Relaxed structures from a DFT study of these cases:
- an inhibitor layer of thiophene (bound by thiophene → C4H4S*) on bare Mo(110)
- a full inhibitor layer of thiophene (bound by thiophene → C4H4S*) on bare Mo(110)

They can include metastable forms and reference structures, such as a clean host or a free molecule. Learned potentials proposed many of the starting structures, and made any amorphous part.

A slab (C20H20Mo88S5), relaxed in r2SCAN+rVV10 with the first 44 atoms held:
133
Lattice="12.9631 0 0 -6.1003 11.8623 0 0 0 25" pbc="T T F"
Mo 6.482 0 6
Mo 9.15 0.539 6
Mo 11.819 1.078 6
Mo 1.525 1.618 6
Mo 4.194 2.157 6
Mo 6.863 2.696 6
Mo 9.532 3.235 6
Mo -0.762 3.774 6
Mo 1.906 4.314 6
Mo 4.575 4.853 6
Mo 7.244 5.392 6
Mo -3.05 5.931 6
Mo -0.381 6.47 6
Mo 2.288 7.01 6
Mo 4.957 7.549 6
Mo 7.625 8.088 6
Mo -2.669 8.627 6
Mo 0 9.166 6
Mo 2.669 9.706 6
Mo 5.338 10.245 6
Mo -4.957 10.784 6
Mo -2.288 11.323 6
Mo 0 0 8.223
Mo 2.669 0.539 8.223
Mo 5.338 1.078 8.223
Mo 8.007 1.618 8.223
Mo 10.676 2.157 8.223
Mo 0.381 2.696 8.223
Mo 3.05 3.235 8.223
Mo 5.719 3.774 8.223
Mo 8.388 4.314 8.223
Mo -1.906 4.853 8.223
Mo 0.763 5.392 8.223
Mo 3.431 5.931 8.223
Mo 6.1 6.47 8.223
Mo 8.769 7.01 8.223
Mo -1.525 7.549 8.223
Mo 1.144 8.088 8.223
Mo 3.813 8.627 8.223
Mo 6.482 9.166 8.223
Mo -3.813 9.706 8.223
Mo -1.144 10.245 8.223
Mo 1.525 10.784 8.223
Mo 4.194 11.323 8.223
Mo 11.855 1.073 10.424
Mo 1.536 1.606 10.417
Mo -0.742 3.758 10.389
Mo 9.903 5.923 10.425
Mo 2.31 7.013 10.427
Mo 4.961 7.546 10.444
Mo 7.611 8.097 10.387
Mo -4.944 10.775 10.426
Mo -2.308 11.288 10.41
Mo 9.179 0.561 10.458
Mo 4.199 2.155 10.458
Mo 6.872 2.702 10.501
Mo 9.528 3.249 10.478
Mo 1.908 4.306 10.483
Mo 4.582 4.866 10.471
Mo 7.244 5.378 10.497
Mo -0.38 6.473 10.469
Mo -2.644 8.622 10.454
Mo 0.015 9.147 10.452
Mo 2.671 9.702 10.478
Mo 5.339 10.254 10.484
Mo 0.383 11.844 10.485
Mo -3.82 9.737 12.536
Mo 5.251 1.041 12.564
Mo 3.044 3.219 12.643
Mo -1.751 4.832 12.581
Mo 8.732 7.106 12.576
Mo 1.115 8.079 12.612
Mo 1.478 10.86 12.642
Mo 4.121 11.435 12.634
Mo 2.648 0.52 12.679
Mo 7.873 1.63 12.716
Mo 10.675 2.157 12.683
Mo 0.374 2.717 12.709
Mo 0.855 5.441 12.7
Mo 3.465 6.001 12.661
Mo 6.18 6.525 12.668
Mo -1.544 7.531 12.657
Mo 3.769 8.649 12.688
Mo 6.413 9.214 12.685
Mo -1.146 10.232 12.728
Mo 6.842 11.838 12.695
Mo 5.684 3.805 12.765
Mo 8.505 4.392 12.758
C 9.943 5.764 13.983
H 8.052 8.329 13.974
C 9.238 2.789 14.115
C -2.785 10.812 14.15
C 11.386 0.649 14.175
C -0.234 4.168 14.178
H -2.937 6.891 14.248
C 7.289 7.452 14.235
S 6.191 2.103 14.43
S 5.065 5.491 14.435
H -3.674 10.101 14.424
H 8.816 1.803 14.492
S 1.859 2.012 14.509
H 11.264 1.66 14.638
H -1.267 4.273 14.582
S -0.255 8.495 14.574
C 5.105 9.409 14.604
S 3.431 10.077 14.628
C -0.1 10.433 14.637
C 2.798 3.527 14.796
C 6.264 10.318 14.779
C 0.673 4.967 14.943
H 0.975 10.534 14.877
C 6.203 11.742 14.911
C 2.065 4.758 15.004
C 8.896 3.777 15.089
C 9.243 5.12 15.053
H 5.168 8.549 15.267
H 3.665 3.356 15.429
H 7.039 9.87 15.392
H 2.608 5.532 15.537
H 0.283 5.804 15.519
C -2.249 11.167 15.457
C 7.263 7.435 15.638
H -0.012 0.346 15.652
C -0.927 11.039 15.688
H 8.797 5.743 15.82
H 8.199 3.487 15.872
C 5.403 5.84 16.086
H 8.024 8.015 16.162
H -2.924 11.514 16.238
C 6.385 6.721 16.467
H -0.482 11.333 16.634
H 4.793 5.311 16.807
H 6.514 6.852 17.54

A slab (C20H20Mo88S5), relaxed in r2SCAN+rVV10 with the first 44 atoms held:
133
Lattice="12.9631 0 0 -6.1003 11.8623 0 0 0 25" pbc="T T F"
Mo 6.482 0 6
Mo 9.15 0.539 6
Mo 11.819 1.078 6
Mo 1.525 1.618 6
Mo 4.194 2.157 6
Mo 6.863 2.696 6
Mo 9.532 3.235 6
Mo -0.762 3.774 6
Mo 1.906 4.314 6
Mo 4.575 4.853 6
Mo 7.244 5.392 6
Mo -3.05 5.931 6
Mo -0.381 6.47 6
Mo 2.288 7.01 6
Mo 4.957 7.549 6
Mo 7.625 8.088 6
Mo -2.669 8.627 6
Mo 0 9.166 6
Mo 2.669 9.706 6
Mo 5.338 10.245 6
Mo -4.957 10.784 6
Mo -2.288 11.323 6
Mo 0 0 8.223
Mo 2.669 0.539 8.223
Mo 5.338 1.078 8.223
Mo 8.007 1.618 8.223
Mo 10.676 2.157 8.223
Mo 0.381 2.696 8.223
Mo 3.05 3.235 8.223
Mo 5.719 3.774 8.223
Mo 8.388 4.314 8.223
Mo -1.906 4.853 8.223
Mo 0.763 5.392 8.223
Mo 3.431 5.931 8.223
Mo 6.1 6.47 8.223
Mo 8.769 7.01 8.223
Mo -1.525 7.549 8.223
Mo 1.144 8.088 8.223
Mo 3.813 8.627 8.223
Mo 6.482 9.166 8.223
Mo -3.813 9.706 8.223
Mo -1.144 10.245 8.223
Mo 1.525 10.784 8.223
Mo 4.194 11.323 8.223
Mo 9.148 0.555 10.427
Mo 1.526 1.602 10.414
Mo 4.169 2.137 10.389
Mo 9.541 3.248 10.41
Mo -0.753 3.777 10.388
Mo 9.896 5.908 10.414
Mo 7.62 8.091 10.447
Mo 11.829 1.087 10.46
Mo 6.872 2.708 10.458
Mo 1.887 4.297 10.45
Mo 4.591 4.876 10.452
Mo 7.261 5.412 10.455
Mo -0.388 6.475 10.456
Mo 2.325 7.009 10.453
Mo 4.97 7.563 10.52
Mo -2.661 8.643 10.503
Mo 0.027 9.146 10.453
Mo 2.689 9.716 10.45
Mo 5.344 10.252 10.526
Mo -4.937 10.777 10.482
Mo -2.274 11.326 10.463
Mo 0.376 11.844 10.468
Mo 10.666 2.144 12.541
Mo 3.105 3.258 12.544
Mo 8.02 1.697 12.585
Mo 5.691 3.706 12.561
Mo -1.877 4.803 12.606
Mo 0.756 5.442 12.627
Mo -1.549 7.508 12.61
Mo 1.132 8.159 12.625
Mo -3.785 9.761 12.622
Mo 1.534 10.893 12.587
Mo 0.038 0.034 12.724
Mo 2.711 0.547 12.715
Mo 5.387 1.161 12.664
Mo 0.383 2.741 12.7
Mo 8.391 4.313 12.739
Mo 3.344 5.836 12.692
Mo 6.116 6.581 12.748
Mo 8.797 6.989 12.702
Mo 4.151 11.375 12.692
Mo 3.679 8.642 12.76
Mo 6.494 9.277 12.817
Mo -1.088 10.195 12.773
H 8.23 8.266 14.021
C 11.376 0.813 14.113
C -0.249 4.188 14.139
C 0.116 11.542 14.096
C 9.675 5.439 14.159
C -2.66 10.862 14.209
H -3.096 6.568 14.345
C 7.366 7.422 14.269
S 4.522 6.886 14.424
S -0.433 8.517 14.446
H 11.042 1.814 14.529
S 1.958 2.288 14.473
H -1.288 4.181 14.535
C 8.197 3.112 14.65
C 2.86 3.934 14.633
S 6.748 4.285 14.613
H 1.101 11.31 14.601
S 3.873 10.077 14.722
H 7.799 2.099 14.849
H -3.397 10.236 14.771
C 12.432 0.282 14.911
C 5.328 0.464 14.909
C 0.563 5.074 14.898
C 1.971 5.058 14.924
C 5.621 9.709 14.86
C 3.974 0.057 14.996
C 6.591 10.753 14.993
H 3.712 3.844 15.307
H 0.071 0.942 15.53
C 9.761 4.783 15.454
H 2.398 5.839 15.543
H 0.082 5.859 15.479
H 7.495 10.476 15.531
H 5.695 1.184 15.64
C 9.166 3.577 15.644
H 5.777 8.904 15.557
C 7.355 7.323 15.673
H 3.38 0.484 15.803
C 4.952 6.766 16.077
H 8.285 7.527 16.203
H -2.63 5.246 16.257
C 6.259 6.981 16.474
H 9.306 3.019 16.566
H 4.153 6.595 16.788
H 6.442 6.901 17.542

A slab (C20H20Mo88S5), relaxed in r2SCAN+rVV10 with the first 44 atoms held:
133
Lattice="12.9631 0 0 -6.1003 11.8623 0 0 0 25" pbc="T T F"
Mo 6.482 0 6
Mo 9.15 0.539 6
Mo 11.819 1.078 6
Mo 1.525 1.618 6
Mo 4.194 2.157 6
Mo 6.863 2.696 6
Mo 9.532 3.235 6
Mo -0.762 3.774 6
Mo 1.906 4.314 6
Mo 4.575 4.853 6
Mo 7.244 5.392 6
Mo -3.05 5.931 6
Mo -0.381 6.47 6
Mo 2.288 7.01 6
Mo 4.957 7.549 6
Mo 7.625 8.088 6
Mo -2.669 8.627 6
Mo 0 9.166 6
Mo 2.669 9.706 6
Mo 5.338 10.245 6
Mo -4.957 10.784 6
Mo -2.288 11.323 6
Mo 0 0 8.223
Mo 2.669 0.539 8.223
Mo 5.338 1.078 8.223
Mo 8.007 1.618 8.223
Mo 10.676 2.157 8.223
Mo 0.381 2.696 8.223
Mo 3.05 3.235 8.223
Mo 5.719 3.774 8.223
Mo 8.388 4.314 8.223
Mo -1.906 4.853 8.223
Mo 0.763 5.392 8.223
Mo 3.431 5.931 8.223
Mo 6.1 6.47 8.223
Mo 8.769 7.01 8.223
Mo -1.525 7.549 8.223
Mo 1.144 8.088 8.223
Mo 3.813 8.627 8.223
Mo 6.482 9.166 8.223
Mo -3.813 9.706 8.223
Mo -1.144 10.245 8.223
Mo 1.525 10.784 8.223
Mo 4.194 11.323 8.223
Mo 1.538 1.622 10.435
Mo 1.93 4.331 10.434
Mo 7.25 5.402 10.443
Mo 9.883 5.916 10.44
Mo 2.315 7.003 10.41
Mo 4.95 7.572 10.438
Mo 7.599 8.111 10.417
Mo -2.655 8.61 10.417
Mo -0.007 9.151 10.432
Mo 2.661 9.742 10.446
Mo 5.341 10.265 10.447
Mo 0.371 11.84 10.412
Mo 9.137 0.561 10.467
Mo 11.808 1.061 10.464
Mo 4.192 2.154 10.476
Mo 6.872 2.716 10.507
Mo 9.532 3.258 10.466
Mo -0.748 3.763 10.452
Mo 4.612 4.865 10.48
Mo -0.376 6.455 10.484
Mo -4.955 10.763 10.456
Mo -2.281 11.315 10.505
Mo 8.759 7.133 12.538
Mo 12.933 0.041 12.602
Mo 2.586 0.571 12.64
Mo 7.905 1.521 12.573
Mo 0.425 2.742 12.559
Mo 3.106 3.188 12.634
Mo 5.77 3.774 12.648
Mo 3.453 5.852 12.637
Mo 1.17 8.075 12.583
Mo 3.814 8.586 12.552
Mo 6.47 9.222 12.634
Mo -1.172 10.252 12.648
Mo 1.523 10.7 12.621
Mo 10.759 2.226 12.713
Mo -1.769 4.909 12.736
Mo 0.846 5.425 12.712
Mo 6.204 6.475 12.73
Mo -1.564 7.527 12.65
Mo -3.812 9.749 12.71
Mo 5.389 1.034 12.766
Mo 4.16 11.274 12.766
Mo 8.468 4.389 12.866
C 3.666 1.652 14.151
C 6.674 5 14.195
C -0.286 8.169 14.222
C 5.725 10.743 14.176
C -0.823 1.959 14.315
H 0.338 2.105 14.326
S 9.105 2.554 14.363
S 9.808 6.091 14.366
S 4.613 7.184 14.404
H 6.555 11.53 14.403
C -0.504 4.915 14.466
H 3.384 2.629 14.619
C -2.338 10.432 14.649
H 7.693 5.031 14.664
C 0.696 7.173 14.661
S -4.011 11.031 14.708
S 2.745 11.098 14.727
C -1.227 11.415 14.746
C 3.708 5.657 14.846
C 4.676 0.978 14.886
H -0.344 9.009 14.917
C 0.399 5.802 15.023
H -0.655 4.028 15.072
C 5.808 4.245 15.058
C 4.481 4.551 15.317
H 1.531 7.561 15.257
H -2.207 9.559 15.287
H -0.371 11.049 15.31
C 5.709 10.068 15.407
H 2.848 5.9 15.457
H 5.289 1.5 15.618
C 11.924 1.779 15.687
H 6.254 3.451 15.654
H 0.988 5.433 15.864
C 3.271 9.911 15.875
H 6.657 9.982 15.938
C 9.485 2.336 16.024
H 3.969 3.91 16.033
C 4.576 9.601 16.12
H -0.165 1.577 16.307
C 10.73 1.931 16.426
H 2.492 9.538 16.533
H 8.68 2.502 16.728
H 4.777 8.981 16.99
H 10.83 1.771 17.497

A slab (C12H12Mo88S3), relaxed in r2SCAN+rVV10 with the first 44 atoms held:
115
Lattice="12.9631 0 0 -6.1003 11.8623 0 0 0 25" pbc="T T F"
Mo 6.482 0 6
Mo 9.15 0.539 6
Mo 11.819 1.078 6
Mo 1.525 1.618 6
Mo 4.194 2.157 6
Mo 6.863 2.696 6
Mo 9.532 3.235 6
Mo -0.762 3.774 6
Mo 1.906 4.314 6
Mo 4.575 4.853 6
Mo 7.244 5.392 6
Mo -3.05 5.931 6
Mo -0.381 6.47 6
Mo 2.288 7.01 6
Mo 4.957 7.549 6
Mo 7.625 8.088 6
Mo -2.669 8.627 6
Mo 0 9.166 6
Mo 2.669 9.706 6
Mo 5.338 10.245 6
Mo -4.957 10.784 6
Mo -2.288 11.323 6
Mo 0 0 8.223
Mo 2.669 0.539 8.223
Mo 5.338 1.078 8.223
Mo 8.007 1.618 8.223
Mo 10.676 2.157 8.223
Mo 0.381 2.696 8.223
Mo 3.05 3.235 8.223
Mo 5.719 3.774 8.223
Mo 8.388 4.314 8.223
Mo -1.906 4.853 8.223
Mo 0.763 5.392 8.223
Mo 3.431 5.931 8.223
Mo 6.1 6.47 8.223
Mo 8.769 7.01 8.223
Mo -1.525 7.549 8.223
Mo 1.144 8.088 8.223
Mo 3.813 8.627 8.223
Mo 6.482 9.166 8.223
Mo -3.813 9.706 8.223
Mo -1.144 10.245 8.223
Mo 1.525 10.784 8.223
Mo 4.194 11.323 8.223
Mo 6.467 0.018 10.447
Mo 9.152 0.55 10.426
Mo 1.515 1.597 10.444
Mo 9.52 3.23 10.422
Mo 4.574 4.87 10.42
Mo 9.888 5.923 10.449
Mo -0.387 6.498 10.434
Mo 4.947 7.534 10.449
Mo -2.667 8.636 10.43
Mo -0.016 9.187 10.426
Mo -4.947 10.772 10.428
Mo 11.818 1.065 10.482
Mo 4.197 2.172 10.472
Mo 6.884 2.7 10.458
Mo -0.778 3.773 10.493
Mo 1.901 4.316 10.458
Mo 7.239 5.373 10.505
Mo 2.279 7.003 10.491
Mo 7.604 8.084 10.48
Mo 2.658 9.707 10.492
Mo 5.34 10.245 10.468
Mo -2.291 11.326 10.45
Mo 12.951 0.018 12.644
Mo 2.685 0.511 12.562
Mo 5.304 0.99 12.576
Mo 7.98 1.633 12.603
Mo 3.074 3.215 12.566
Mo -1.871 4.799 12.625
Mo 3.41 5.938 12.598
Mo 8.86 7.081 12.593
Mo -1.488 7.566 12.562
Mo 6.525 9.207 12.568
Mo -3.816 9.726 12.583
Mo -1.168 10.22 12.58
Mo 10.645 2.117 12.719
Mo 0.471 2.631 12.697
Mo 5.629 3.751 12.687
Mo 8.396 4.303 12.721
Mo 0.679 5.327 12.727
Mo 6.134 6.404 12.703
Mo 3.904 8.559 12.664
Mo 1.549 10.726 12.653
Mo 4.083 11.272 12.717
Mo 1.088 8.085 12.768
C 7.231 3.062 14.121
C -0.663 1.489 14.17
C 2.79 7.416 14.159
H 7.529 2.045 14.549
S 8.287 5.919 14.596
H 2.98 6.405 14.618
C 2.753 10.558 14.641
H 12.525 0.493 14.651
C -1.846 3.631 14.738
S 0.963 4.06 14.723
C -0.752 4.636 14.653
C 1.635 9.565 14.729
S 4.467 9.966 14.689
C 11.292 2.2 14.876
C 6.116 3.567 14.882
C 6.533 6.116 14.87
C 1.808 8.131 14.892
C 5.741 4.935 14.996
H 10.26 4.006 15.292
H -0.908 5.486 15.316
H 0.8 9.951 15.31
H 2.622 11.39 15.332
H 5.489 2.866 15.433
H 4.772 5.084 15.467
H 6.266 6.965 15.494
H 10.663 1.691 15.605
H 1.199 7.634 15.645
